Relaxed surfaces of NbAlCo (Cmcm)

Miller indices refer to the conventional cell with roughly a = 4.8 Å, b = 8.6 Å, c = 8.0 Å. A slab's termination, or an adsorbate's site, needn't be the most stable one. Unless it was free, the lattice is the bulk crystal's, which may come from another functional.

A (001) slab with N added as an adsorbate (8 Al, 8 Co, 1 N and 8 Nb atoms), relaxed in RPBE with the first 12 atoms held:
25
Lattice="-2.523 4.3105 0 -7.3645 -4.3105 0 0 0 21.3344" pbc="T T F"
Al -6.091 -0.672 5.962
Al -1.148 -0.672 5.962
Co -7.341 -2.776 6.386
Co -8.538 -0.731 6.386
Co -3.594 -0.731 6.386
Co -4.92 1.534 6.386
Nb -4.883 -2.858 7.659
Nb -2.462 1.452 7.659
Al -4.944 0 8.158
Al 0 0 8.158
Nb -7.425 -1.452 8.658
Nb -2.482 -1.452 8.658
Al -3.585 0.765 10.149
Co -4.917 -1.381 10.208
Al -8.536 0.79 10.217
Co -6.117 0.823 10.164
Co -1.153 0.764 10.328
Co -2.362 2.911 10.279
Nb -7.356 -1.392 11.578
Nb -4.694 2.878 11.612
Al -5.161 0.251 12.397
Nb -4.743 -2.381 12.454
Al -9.704 0.049 12.493
Nb -2.479 1.224 12.592
N -3.503 -0.582 12.956

A (001) slab with N added as an adsorbate (8 Al, 8 Co, 1 N and 8 Nb atoms), relaxed in RPBE with the first 12 atoms held:
25
Lattice="-2.523 4.3105 0 -7.3645 -4.3105 0 0 0 21.3344" pbc="T T F"
Al -6.091 -0.672 5.962
Al -1.148 -0.672 5.962
Co -7.341 -2.776 6.386
Co -8.538 -0.731 6.386
Co -3.594 -0.731 6.386
Co -4.92 1.534 6.386
Nb -4.883 -2.858 7.659
Nb -2.462 1.452 7.659
Al -4.944 0 8.158
Al 0 0 8.158
Nb -7.425 -1.452 8.658
Nb -2.482 -1.452 8.658
Al -3.619 0.78 10.141
Al -8.523 0.772 10.215
Co -6.113 0.792 10.22
Co -1.17 0.762 10.224
Co -2.407 2.902 10.239
Co -4.869 -1.386 10.26
Nb -2.359 -1.359 11.565
Nb -7.191 -1.358 11.71
Nb -2.313 1.553 12.343
Al -7.31 -4.241 12.397
Al -4.697 0.094 12.456
Nb -7.167 1.418 12.577
N -6.439 -0.307 13.242

A (001) slab (8 Al, 8 Co and 8 Nb atoms), relaxed in RPBE with the first 12 atoms held:
24
Lattice="-2.523 4.3105 0 -7.3645 -4.3105 0 0 0 21.3344" pbc="T T F"
Al -6.091 -0.672 5.962
Al -1.148 -0.672 5.962
Co -7.341 -2.776 6.386
Co -8.538 -0.731 6.386
Co -3.594 -0.731 6.386
Co -4.92 1.534 6.386
Nb -4.883 -2.858 7.659
Nb -2.462 1.452 7.659
Al -4.944 0 8.158
Al 0 0 8.158
Nb -7.425 -1.452 8.658
Nb -2.482 -1.452 8.658
Al -6.026 -3.528 10.169
Al -3.606 0.783 10.169
Co -4.838 -1.397 10.268
Co -6.109 0.777 10.267
Co -1.165 0.778 10.267
Co -2.416 2.915 10.267
Nb -7.212 -1.326 11.59
Nb -4.79 2.981 11.591
Nb -4.689 -2.742 12.393
Nb -2.268 1.565 12.392
Al -9.715 0.1 12.481
Al -4.772 0.102 12.483

A (113) slab (16 Al, 16 Co and 16 Nb atoms), relaxed in RPBE with the first 21 atoms held:
48
Lattice="4.9438 0 0 -2.3186 15.2448 0 0 0 23.7301" pbc="T T F"
Nb 2.462 3.634 10.469
Co 1.317 6.225 10.642
Al 3.869 6.195 10.661
Al 0 2.138 10.814
Nb 0.041 8.9 10.763
Nb 2.584 10.621 10.866
Al -1.244 13.326 10.968
Co 1.308 13.295 10.987
Nb 2.482 0.641 11.16
Co 0.065 4.411 11.775
Al 2.523 7.932 11.956
Co 0.037 11.453 12.137
Nb 2.564 15.223 12.751
Al 1.346 2.538 12.944
Co 3.738 2.569 12.924
Nb 2.462 5.243 13.046
Nb 0.061 6.964 13.148
Al 0.102 13.726 13.097
Co -1.215 9.639 13.269
Al 1.177 9.669 13.25
Nb 2.584 12.23 13.443
Al -1.888 14.97 7.488
Co 2.548 3.635 8.045
Al 1.42 9.803 8.174
Al 2.475 5.946 8.4
Al 3.774 1.623 8.459
Nb 0.013 7.415 8.501
Co -1.088 9.961 8.485
Nb 2.669 12.387 8.547
Co 1.324 1.736 8.753
Nb 0.031 4.29 8.895
Nb 0.436 14.266 8.867
Co 2.567 8.125 9.47
Al 0.174 11.579 9.662
Co 2.577 15.127 9.878
Co 2.47 0.816 14.238
Al -0.065 4.258 14.258
Co 2.484 7.737 14.45
Nb -0.133 1.447 15.016
Nb 0.083 11.538 15.016
Co -1.395 14.208 15.044
Nb 2.406 3.461 15.259
Co 1.184 5.889 15.428
Nb 0.058 8.468 15.396
Al 2.552 9.952 15.518
Al 1.056 14.27 15.564
Al 3.623 6.044 15.735
Co 2.439 12.302 15.84

A (113) slab (16 Al, 16 Co and 16 Nb atoms), relaxed in RPBE with the first 29 atoms held:
48
Lattice="4.9438 0 0 -2.3186 15.2448 0 0 0 23.7301" pbc="T T F"
Al -1.888 14.97 6.238
Co 2.548 3.635 6.795
Al 1.42 9.803 6.924
Al 3.774 1.623 7.209
Al 2.475 5.946 7.15
Co -1.088 9.961 7.235
Nb 0.013 7.415 7.251
Nb 2.669 12.387 7.297
Co 1.324 1.736 7.503
Nb 0.031 4.29 7.645
Nb 0.436 14.266 7.617
Co 2.567 8.125 8.22
Al 0.174 11.579 8.412
Co 2.577 15.127 8.628
Nb 2.462 3.634 9.219
Co 1.317 6.225 9.392
Al 3.869 6.195 9.411
Nb 0.041 8.9 9.513
Al 0 2.138 9.564
Nb 2.584 10.621 9.616
Al -1.244 13.326 9.718
Co 1.308 13.295 9.737
Nb 2.482 0.641 9.91
Co 0.065 4.411 10.525
Al 2.523 7.932 10.706
Co 0.037 11.453 10.887
Nb 2.564 15.223 11.501
Al 1.346 2.538 11.694
Co 3.738 2.569 11.674
Nb 2.441 5.194 11.837
Nb 0.041 7 11.889
Al 0.113 13.768 11.893
Al 1.255 9.704 11.994
Co -1.174 9.625 12.075
Nb 2.566 12.22 12.223
Co 2.47 0.832 13.008
Al -0.07 4.257 13.014
Co 2.476 7.739 13.204
Nb -0.12 1.443 13.776
Nb 0.096 11.545 13.773
Co -1.402 14.216 13.817
Nb 2.405 3.442 14.024
Nb 0.086 8.461 14.135
Co 1.184 5.885 14.182
Al 2.569 9.952 14.296
Al 1.05 14.285 14.352
Al 3.622 6.049 14.485
Co 2.435 12.308 14.615

A (113) slab (16 Al, 16 Co and 16 Nb atoms), relaxed in RPBE with the first 31 atoms held:
48
Lattice="4.9438 0 0 -2.3186 15.2448 0 0 0 23.7301" pbc="T T F"
Co 2.439 12.302 6.64
Al 3.623 6.044 6.745
Al 1.056 14.27 6.916
Al 2.552 9.952 6.962
Co 1.184 5.889 7.052
Nb 0.058 8.468 7.084
Nb 2.406 3.461 7.222
Co -1.395 14.208 7.436
Nb -0.133 1.447 7.465
Nb 0.083 11.538 7.464
Co 2.484 7.737 8.03
Co 2.47 0.816 8.243
Al -0.065 4.258 8.222
Nb 2.584 12.23 9.038
Co -1.215 9.639 9.211
Al 1.177 9.669 9.23
Nb 0.061 6.964 9.332
Nb 2.462 5.243 9.435
Al 0.102 13.726 9.383
Al 1.346 2.538 9.537
Co 3.738 2.569 9.556
Nb 2.564 15.223 9.729
Co 0.037 11.453 10.344
Al 2.523 7.932 10.525
Co 0.065 4.411 10.706
Nb 2.482 0.641 11.32
Al -1.244 13.326 11.513
Co 1.308 13.295 11.493
Nb 2.584 10.621 11.615
Al 0 2.138 11.666
Nb 0.041 8.9 11.717
Al 3.79 6.157 11.811
Co 1.267 6.246 11.906
Nb 2.463 3.654 12.043
Co 2.574 15.126 12.602
Al 0.173 11.582 12.817
Co 2.571 8.127 13.021
Nb 0.021 4.284 13.605
Nb 0.432 14.266 13.614
Co 1.319 1.731 13.734
Nb 0.056 7.375 13.939
Nb 2.666 12.387 13.933
Al 3.768 1.622 14.018
Co -1.101 9.97 13.987
Al 2.502 5.942 14.121
Al 1.403 9.803 14.303
Co 2.535 3.624 14.464
Al -1.897 14.967 14.993

A (113) slab with N added as an adsorbate (32 Al, 32 Co, 1 N and 32 Nb atoms), relaxed in RPBE with the first 58 atoms held:
97
Lattice="9.8875 0 0 -2.3186 15.2448 0 0 0 23.7301" pbc="T T F"
Al -1.888 14.97 6.238
Al 3.055 14.97 6.238
Co 2.548 3.635 6.795
Co 7.492 3.635 6.795
Al 1.42 9.803 6.924
Al 6.364 9.803 6.924
Al 3.774 1.623 7.209
Al 8.718 1.623 7.209
Al 2.475 5.946 7.15
Al 7.419 5.946 7.15
Co -1.088 9.961 7.235
Co 3.856 9.961 7.235
Nb 0.013 7.415 7.251
Nb 4.957 7.415 7.251
Nb 2.669 12.387 7.297
Nb 7.612 12.387 7.297
Co 1.324 1.736 7.503
Co 6.268 1.736 7.503
Nb 0.031 4.29 7.645
Nb 4.975 4.29 7.645
Nb 0.436 14.266 7.617
Nb 5.38 14.266 7.617
Co 2.567 8.125 8.22
Co 7.511 8.125 8.22
Al 0.174 11.579 8.412
Al 5.118 11.579 8.412
Co 2.577 15.127 8.628
Co 7.52 15.127 8.628
Nb 2.462 3.634 9.219
Nb 7.406 3.634 9.219
Co 1.317 6.225 9.392
Al 3.869 6.195 9.411
Co 6.261 6.225 9.392
Al 8.813 6.195 9.411
Nb 0.041 8.9 9.513
Nb 4.985 8.9 9.513
Al 0 2.138 9.564
Al 4.944 2.138 9.564
Nb 2.584 10.621 9.616
Nb 7.528 10.621 9.616
Al -1.244 13.326 9.718
Co 1.308 13.295 9.737
Al 3.7 13.326 9.718
Co 6.252 13.295 9.737
Nb 2.482 0.641 9.91
Nb 7.425 0.641 9.91
Co 0.065 4.411 10.525
Co 5.009 4.411 10.525
Al 2.523 7.932 10.706
Al 7.467 7.932 10.706
Co 0.037 11.453 10.887
Co 4.981 11.453 10.887
Nb 2.564 15.223 11.501
Nb 7.508 15.223 11.501
Al 1.346 2.538 11.694
Al 6.29 2.538 11.694
Co 3.738 2.569 11.674
Co 8.682 2.569 11.674
Nb 2.451 5.216 11.841
Nb 7.405 5.183 11.832
Nb 0.042 7.004 11.883
Nb 4.988 6.975 11.888
Al 5.058 13.734 11.882
Al 0.124 13.759 11.901
Al 1.244 9.708 12.002
Al 6.185 9.693 11.998
Co -1.182 9.624 12.081
Co 3.757 9.628 12.082
Nb 2.561 12.209 12.2
Nb 7.513 12.203 12.215
Co 2.388 0.791 12.881
Co 7.437 0.754 12.892
Al 4.88 4.209 13.035
Al -0.005 4.266 13.054
Co 7.398 7.738 13.198
Co 2.492 7.762 13.219
Nb 9.641 1.468 13.726
Nb 5.012 11.542 13.775
Nb 0.083 11.603 13.784
Co -1.452 14.105 13.777
Co 3.508 14.197 13.776
Nb 5.092 1.403 13.954
Nb 7.387 3.491 14.048
Nb 2.514 3.149 14.066
Nb 0.079 8.476 14.138
Nb 4.945 8.454 14.119
Co 6.133 5.86 14.165
Co 1.146 5.995 14.184
Al 7.487 9.932 14.302
Al 2.533 10.009 14.317
Al 5.944 14.275 14.363
Al 1 14.463 14.434
Al 3.601 5.979 14.457
Al 8.556 6.077 14.49
N 3.197 1.328 14.625
Co 7.275 12.271 14.636
Co 2.319 12.383 14.609

A (113) slab with N added as an adsorbate (32 Al, 32 Co, 1 N and 32 Nb atoms), relaxed in RPBE with the first 62 atoms held:
97
Lattice="9.8875 0 0 -2.3186 15.2448 0 0 0 23.7301" pbc="T T F"
Co 2.439 12.302 6.64
Co 7.383 12.302 6.64
Al 3.623 6.044 6.745
Al 8.567 6.044 6.745
Al 1.056 14.27 6.916
Al 6 14.27 6.916
Al 2.552 9.952 6.962
Al 7.496 9.952 6.962
Co 1.184 5.889 7.052
Co 6.128 5.889 7.052
Nb 0.058 8.468 7.084
Nb 5.002 8.468 7.084
Nb 2.406 3.461 7.222
Nb 7.35 3.461 7.222
Co -1.395 14.208 7.436
Co 3.549 14.208 7.436
Nb -0.133 1.447 7.465
Nb 4.811 1.447 7.465
Nb 0.083 11.538 7.464
Nb 5.027 11.538 7.464
Co 2.484 7.737 8.03
Co 7.428 7.737 8.03
Co 2.47 0.816 8.243
Co 7.414 0.816 8.243
Al -0.065 4.258 8.222
Al 4.879 4.258 8.222
Nb 2.584 12.23 9.038
Nb 7.528 12.23 9.038
Co -1.215 9.639 9.211
Co 3.729 9.639 9.211
Al 1.177 9.669 9.23
Al 6.12 9.669 9.23
Nb 0.061 6.964 9.332
Nb 5.005 6.964 9.332
Nb 2.462 5.243 9.435
Nb 7.406 5.243 9.435
Al 0.102 13.726 9.383
Al 5.046 13.726 9.383
Al 1.346 2.538 9.537
Al 6.29 2.538 9.537
Co 3.738 2.569 9.556
Co 8.682 2.569 9.556
Nb 2.564 15.223 9.729
Nb 7.508 15.223 9.729
Co 0.037 11.453 10.344
Co 4.981 11.453 10.344
Al 2.523 7.932 10.525
Al 7.467 7.932 10.525
Co 0.065 4.411 10.706
Co 5.009 4.411 10.706
Nb 2.482 0.641 11.32
Nb 7.425 0.641 11.32
Al -1.244 13.326 11.513
Co 1.308 13.295 11.493
Al 3.7 13.326 11.513
Co 6.252 13.295 11.493
Nb 2.584 10.621 11.615
Nb 7.528 10.621 11.615
Al 0 2.138 11.666
Al 4.944 2.138 11.666
Nb 0.041 8.9 11.717
Nb 4.985 8.9 11.717
Al 3.785 6.151 11.814
Al 8.726 6.15 11.81
Co 1.259 6.248 11.909
Co 6.203 6.252 11.906
Nb 7.391 3.65 12.045
Nb 2.448 3.648 12.057
Co 7.505 15.139 12.52
Co 2.564 15.124 12.59
Al 0.168 11.576 12.825
Al 5.119 11.611 12.814
Co 2.575 8.124 13.015
Co 7.513 8.129 13.013
Nb -0.002 4.276 13.606
Nb 4.951 4.273 13.609
Nb 0.357 14.252 13.626
Co 1.235 1.76 13.749
Co 6.2 1.702 13.759
Al 8.62 1.621 13.894
Nb 0.041 7.38 13.935
Nb 4.98 7.398 13.941
Nb 2.642 12.431 13.941
Nb 5.165 14.257 13.928
Al 3.682 1.622 13.969
Co -1.095 9.952 14.004
Co 3.847 9.985 13.977
Nb 7.577 12.471 13.976
Al 2.488 5.949 14.123
Al 7.428 5.942 14.115
Al 1.418 9.798 14.291
Al 6.353 9.812 14.288
Co 2.521 3.644 14.483
Co 7.428 3.624 14.476
Al -1.95 15.069 14.994
Al 2.78 14.991 15.061
N 6.575 13.698 15.176

A (113) slab with N added as an adsorbate (32 Al, 32 Co, 1 N and 32 Nb atoms), relaxed in RPBE with the first 58 atoms held:
97
Lattice="9.8875 0 0 -2.3186 15.2448 0 0 0 23.7301" pbc="T T F"
Al -1.888 14.97 6.238
Al 3.055 14.97 6.238
Co 2.548 3.635 6.795
Co 7.492 3.635 6.795
Al 1.42 9.803 6.924
Al 6.364 9.803 6.924
Al 3.774 1.623 7.209
Al 8.718 1.623 7.209
Al 2.475 5.946 7.15
Al 7.419 5.946 7.15
Co -1.088 9.961 7.235
Co 3.856 9.961 7.235
Nb 0.013 7.415 7.251
Nb 4.957 7.415 7.251
Nb 2.669 12.387 7.297
Nb 7.612 12.387 7.297
Co 1.324 1.736 7.503
Co 6.268 1.736 7.503
Nb 0.031 4.29 7.645
Nb 4.975 4.29 7.645
Nb 0.436 14.266 7.617
Nb 5.38 14.266 7.617
Co 2.567 8.125 8.22
Co 7.511 8.125 8.22
Al 0.174 11.579 8.412
Al 5.118 11.579 8.412
Co 2.577 15.127 8.628
Co 7.52 15.127 8.628
Nb 2.462 3.634 9.219
Nb 7.406 3.634 9.219
Co 1.317 6.225 9.392
Al 3.869 6.195 9.411
Co 6.261 6.225 9.392
Al 8.813 6.195 9.411
Nb 0.041 8.9 9.513
Nb 4.985 8.9 9.513
Al 0 2.138 9.564
Al 4.944 2.138 9.564
Nb 2.584 10.621 9.616
Nb 7.528 10.621 9.616
Al -1.244 13.326 9.718
Co 1.308 13.295 9.737
Al 3.7 13.326 9.718
Co 6.252 13.295 9.737
Nb 2.482 0.641 9.91
Nb 7.425 0.641 9.91
Co 0.065 4.411 10.525
Co 5.009 4.411 10.525
Al 2.523 7.932 10.706
Al 7.467 7.932 10.706
Co 0.037 11.453 10.887
Co 4.981 11.453 10.887
Nb 2.564 15.223 11.501
Nb 7.508 15.223 11.501
Al 1.346 2.538 11.694
Al 6.29 2.538 11.694
Co 3.738 2.569 11.674
Co 8.682 2.569 11.674
Nb 2.442 5.17 11.826
Nb 7.379 5.213 11.848
Nb 0.067 6.997 11.917
Nb 4.94 7.029 11.909
Al 0.111 13.786 11.871
Al 5.043 13.782 11.883
Co 3.753 9.635 12.014
Al 1.274 9.71 11.991
Al 6.179 9.692 12.017
Co -1.146 9.611 12.095
Nb 7.447 12.226 12.16
Nb 2.577 12.265 12.236
Co 7.38 0.795 12.966
Al 4.875 4.235 13.025
Al -0.05 4.285 13.028
Co 2.487 0.883 13.092
Co 2.393 7.729 13.157
Co 7.443 7.76 13.164
Nb -0.067 11.565 13.745
Nb 4.982 1.349 13.812
Nb -0.227 1.514 13.766
Nb 5.036 11.581 13.773
Co -1.381 14.247 13.781
Co 3.59 14.039 13.873
Nb 2.43 3.289 14.003
Nb 7.374 3.498 14.044
Co 6.136 5.851 14.211
Co 1.125 5.962 14.188
Nb 5.303 8.275 14.251
Al 2.929 9.762 14.326
Al 7.564 9.943 14.305
Al 1.141 14.19 14.283
Al 6.023 14.308 14.329
Al 3.589 6.05 14.436
Nb 0.301 8.672 14.359
Al 8.573 6.155 14.508
Co 2.325 12.05 14.643
Co 7.343 12.304 14.57
N 1.173 10.44 14.93

A (113) slab (32 Al, 32 Co and 32 Nb atoms), relaxed in RPBE with the first 58 atoms held:
96
Lattice="9.8875 0 0 -2.3186 15.2448 0 0 0 23.7301" pbc="T T F"
Al -1.888 14.97 6.238
Al 3.055 14.97 6.238
Co 2.548 3.635 6.795
Co 7.492 3.635 6.795
Al 1.42 9.803 6.924
Al 6.364 9.803 6.924
Al 3.774 1.623 7.209
Al 8.718 1.623 7.209
Al 2.475 5.946 7.15
Al 7.419 5.946 7.15
Co -1.088 9.961 7.235
Co 3.856 9.961 7.235
Nb 0.013 7.415 7.251
Nb 4.957 7.415 7.251
Nb 2.669 12.387 7.297
Nb 7.612 12.387 7.297
Co 1.324 1.736 7.503
Co 6.268 1.736 7.503
Nb 0.031 4.29 7.645
Nb 4.975 4.29 7.645
Nb 0.436 14.266 7.617
Nb 5.38 14.266 7.617
Co 2.567 8.125 8.22
Co 7.511 8.125 8.22
Al 0.174 11.579 8.412
Al 5.118 11.579 8.412
Co 2.577 15.127 8.628
Co 7.52 15.127 8.628
Nb 2.462 3.634 9.219
Nb 7.406 3.634 9.219
Co 1.317 6.225 9.392
Al 3.869 6.195 9.411
Co 6.261 6.225 9.392
Al 8.813 6.195 9.411
Nb 0.041 8.9 9.513
Nb 4.985 8.9 9.513
Al 0 2.138 9.564
Al 4.944 2.138 9.564
Nb 2.584 10.621 9.616
Nb 7.528 10.621 9.616
Al -1.244 13.326 9.718
Co 1.308 13.295 9.737
Al 3.7 13.326 9.718
Co 6.252 13.295 9.737
Nb 2.482 0.641 9.91
Nb 7.425 0.641 9.91
Co 0.065 4.411 10.525
Co 5.009 4.411 10.525
Al 2.523 7.932 10.706
Al 7.467 7.932 10.706
Co 0.037 11.453 10.887
Co 4.981 11.453 10.887
Nb 2.564 15.223 11.501
Nb 7.508 15.223 11.501
Al 1.346 2.538 11.694
Al 6.29 2.538 11.694
Co 3.738 2.569 11.674
Co 8.682 2.569 11.674
Nb 2.44 5.194 11.838
Nb 7.387 5.195 11.835
Nb 0.041 7.001 11.888
Nb 4.985 6.996 11.89
Al 0.112 13.773 11.895
Al 5.056 13.764 11.893
Al 1.254 9.704 11.994
Al 6.198 9.702 11.994
Co -1.174 9.626 12.077
Co 3.769 9.625 12.077
Nb 2.565 12.224 12.228
Nb 7.511 12.218 12.223
Co 7.414 0.82 12.992
Co 2.474 0.853 13.032
Al 4.874 4.249 13.017
Al -0.065 4.26 13.016
Co 2.477 7.739 13.204
Co 7.42 7.74 13.205
Nb 4.873 1.422 13.786
Nb -0.141 1.453 13.773
Nb 0.095 11.549 13.772
Nb 5.042 11.543 13.775
Co -1.401 14.225 13.816
Co 3.544 14.205 13.823
Nb 2.407 3.411 14.017
Nb 7.351 3.456 14.027
Nb 0.081 8.463 14.132
Nb 5.022 8.462 14.132
Co 1.186 5.89 14.183
Co 6.13 5.882 14.18
Al 2.566 9.953 14.298
Al 7.51 9.954 14.297
Al 1.052 14.289 14.354
Al 5.993 14.285 14.351
Al 3.624 6.043 14.48
Al 8.567 6.052 14.487
Co 2.426 12.305 14.623
Co 7.382 12.312 14.613

A (130) slab (12 Al, 12 Co and 12 Nb atoms), relaxed in RPBE:
36
Lattice="8.0734 0 0 0 8.6217 0 0 0 22.1167" pbc="T T F"
Al 6.055 3.886 7.327
Co 6.055 7.625 7.566
Al 0.113 0.105 8.372
Al 3.923 0.105 8.372
Co 6.055 1.52 8.531
Nb 4.573 5.961 8.697
Nb 7.537 5.961 8.697
Nb 0.196 2.881 8.791
Nb 3.841 2.881 8.791
Co 2.018 7.237 8.961
Al 2.018 4.96 9.45
Co 2.018 0.964 9.669
Co 6.055 3.711 9.755
Al 6.055 8.059 9.97
Co 2.018 3.01 11.034
Nb 4.526 1.59 11.05
Nb 7.584 1.59 11.05
Al 0 4.457 11.058
Al 4.037 4.457 11.058
Co 6.055 5.905 11.083
Nb 0.49 7.324 11.066
Nb 3.547 7.324 11.066
Al 2.018 0.855 12.147
Co 2.018 5.204 12.362
Co 6.055 7.951 12.447
Al 6.055 3.955 12.667
Co 6.055 1.678 13.155
Nb 4.232 6.033 13.326
Nb 7.878 6.033 13.326
Nb 0.536 2.954 13.419
Nb 3.501 2.954 13.419
Co 2.018 7.394 13.586
Al 4.15 0.188 13.745
Al 7.96 0.188 13.745
Co 2.018 1.29 14.55
Al 2.018 5.029 14.789

A (130) slab with N added as an adsorbate (12 Al, 12 Co, 1 N and 12 Nb atoms), relaxed in RPBE with the first 22 atoms held:
37
Lattice="8.0734 0 0 0 8.6217 0 0 0 22.1167" pbc="T T F"
Al 6.055 3.886 6.077
Co 6.055 7.625 6.316
Al 0.113 0.105 7.122
Al 3.923 0.105 7.122
Co 6.055 1.52 7.281
Nb 4.573 5.961 7.447
Nb 7.537 5.961 7.447
Nb 0.196 2.881 7.541
Nb 3.841 2.881 7.541
Co 2.018 7.237 7.711
Al 2.018 4.96 8.2
Co 2.018 0.964 8.419
Co 6.055 3.711 8.505
Al 6.055 8.059 8.72
Nb 4.526 1.59 9.8
Nb 7.584 1.59 9.8
Co 2.018 3.01 9.784
Al 0 4.457 9.808
Al 4.037 4.457 9.808
Co 6.055 5.905 9.833
Nb 0.49 7.324 9.816
Nb 3.547 7.324 9.816
Al 2.018 0.868 10.923
Co 2.019 5.205 11.1
Co 6.055 7.934 11.221
Al 6.055 3.963 11.416
Co 6.056 1.657 11.861
Nb 4.219 6.049 12.075
Nb 7.891 6.049 12.075
Nb 0.522 3.013 12.197
Nb 3.514 3.014 12.197
Co 2.018 7.358 12.341
Al 4.129 0.214 12.492
Al 7.981 0.214 12.493
Co 2.018 1.139 13.353
N 2.019 3.02 13.619
Al 2.018 4.988 13.574

A (130) slab with N added as an adsorbate (12 Al, 12 Co, 1 N and 12 Nb atoms), relaxed in RPBE with the first 22 atoms held:
37
Lattice="8.0734 0 0 0 8.6217 0 0 0 22.1167" pbc="T T F"
Al 6.055 3.886 6.077
Co 6.055 7.625 6.316
Al 0.113 0.105 7.122
Al 3.923 0.105 7.122
Co 6.055 1.52 7.281
Nb 4.573 5.961 7.447
Nb 7.537 5.961 7.447
Nb 0.196 2.881 7.541
Nb 3.841 2.881 7.541
Co 2.018 7.237 7.711
Al 2.018 4.96 8.2
Co 2.018 0.964 8.419
Co 6.055 3.711 8.505
Al 6.055 8.059 8.72
Nb 4.526 1.59 9.8
Nb 7.584 1.59 9.8
Co 2.018 3.01 9.784
Al 0 4.457 9.808
Al 4.037 4.457 9.808
Co 6.055 5.905 9.833
Nb 0.49 7.324 9.816
Nb 3.547 7.324 9.816
Al 2.028 0.877 10.883
Co 2.03 5.259 10.99
Co 6.06 7.951 11.197
Al 6.032 3.859 11.269
Co 6.143 1.645 11.934
Nb 4.302 6.037 12.056
Nb 3.512 2.949 12.152
Nb 7.808 5.948 12.21
Co 2.046 7.405 12.273
Nb 0.478 2.986 12.373
Al 7.993 0.121 12.492
Al 4.157 0.193 12.456
Co 2.039 1.248 13.26
N 0.254 4.591 13.541
Al 2.11 5.143 13.497
